Relaxed crystal structures

PrAgTe2 (P-421m), relaxed in r2SCAN+rVV10:
{"group": "P-42_1m", "cell": {"a": 7.273, "c": 4.811}, "sites": [["Ag", "2a", 0, 0, 0], ["Pr", "2c", 0, 0.5, 0.1969], ["Te", "4e", 0.203, 0.703, 0.7153]]}

CsPr3CTe3 (P63/m), relaxed in r2SCAN+rVV10:
{"group": "P6_3/m", "cell": {"a": 10.311, "c": 6.026}, "sites": [["Cs", "2c", "1/3", "2/3", 0.25], ["C", "2b", 0, 0, 0], ["Pr", "6h", 0.1903, 0.9735, 0.25], ["Te", "6h", 0.3847, 0.3261, 0.25]]}

KPr3C2Te3 (C2221), relaxed in r2SCAN+rVV10:
{"group": "C222_1", "cell": {"a": 9.849, "b": 17.244, "c": 6.252}, "sites": [["K", "4b", 0, 0.1549, 0.25], ["Pr", "4a", 0.6984, 0, 0], ["Pr", "8c", 0.1211, 0.3656, 0.5002], ["C", "4b", 0, 0.4618, 0.25], ["C", "4b", 0, 0.538, 0.25], ["Te", "4a", 0.1513, 0, 0], ["Te", "8c", 0.1905, 0.3037, 0.0005]]}

LiPr2BN2Te2 (C2), relaxed in r2SCAN+rVV10:
{"group": "C2", "cell": {"a": 7.851, "b": 4.412, "c": 20.516, "beta": 96.14}, "sites": [["B", "4c", 0.3128, 0, 0.0259], ["N", "4c", 0.3236, 0.3183, 0.0078], ["N", "4c", 0.402, 0.8971, 0.0871], ["Pr", "4c", 0.041, 0.9022, 0.0963], ["Te", "4c", 0.7493, 0.9009, 0.2226], ["Pr", "4c", 0.4429, 0.9015, 0.3083], ["Te", "4c", 0.1397, 0.9014, 0.4087], ["Li", "4c", 0.8226, 0.9013, 0.4533]]}

LiCaPrBONTe2 (C2), relaxed in r2SCAN+rVV10:
{"group": "C2", "cell": {"a": 8.109, "b": 4.458, "c": 19.204, "beta": 96.3}, "sites": [["B", "4c", 0.3176, 0, 0.0204], ["N", "4c", 0.3207, 0.319, 0.0072], ["O", "4c", 0.4395, 0.9002, 0.0716], ["Pr", "4c", 0.0368, 0.9099, 0.1025], ["Te", "4c", 0.7513, 0.9089, 0.2131], ["Ca", "4c", 0.4458, 0.9087, 0.307], ["Te", "4c", 0.1396, 0.9085, 0.4019], ["Li", "4c", 0.8237, 0.9085, 0.4513]]}

Li2CaPr2B3ON3Te4 (C2), relaxed in r2SCAN+rVV10:
{"group": "C2", "cell": {"a": 7.874, "b": 4.403, "c": 38.533, "beta": 88.5}, "sites": [["B", "4c", 0.2935, -0.0103, 0.0135], ["N", "4c", 0.2932, 0.3217, 0.013], ["B", "4c", 0.3861, 0.4857, 0.0394], ["N", "4c", 0.3818, 0.8208, 0.0403], ["B", "4c", 0.4874, 0, 0.0638], ["N", "4c", 0.4748, 0.321, 0.0645], ["O", "4c", 0.5771, 0.8787, 0.0908], ["Pr", "4c", 0.1896, 0.8977, 0.1054], ["Te", "4c", 0.8682, 0.8961, 0.1614], ["Ca", "4c", 0.5312, 0.8961, 0.2087], ["Te", "4c", 0.1948, 0.8961, 0.2562], ["Pr", "4c", 0.8564, 0.896, 0.3104], ["Te", "4c", 0.522, 0.896, 0.3535], ["Li", "4c", 0.505, 0.9003, 0.4302], ["Te", "4c", 0.1727, 0.9002, 0.4502], ["Li", "4c", 0.8383, 0.9002, 0.4768]]}
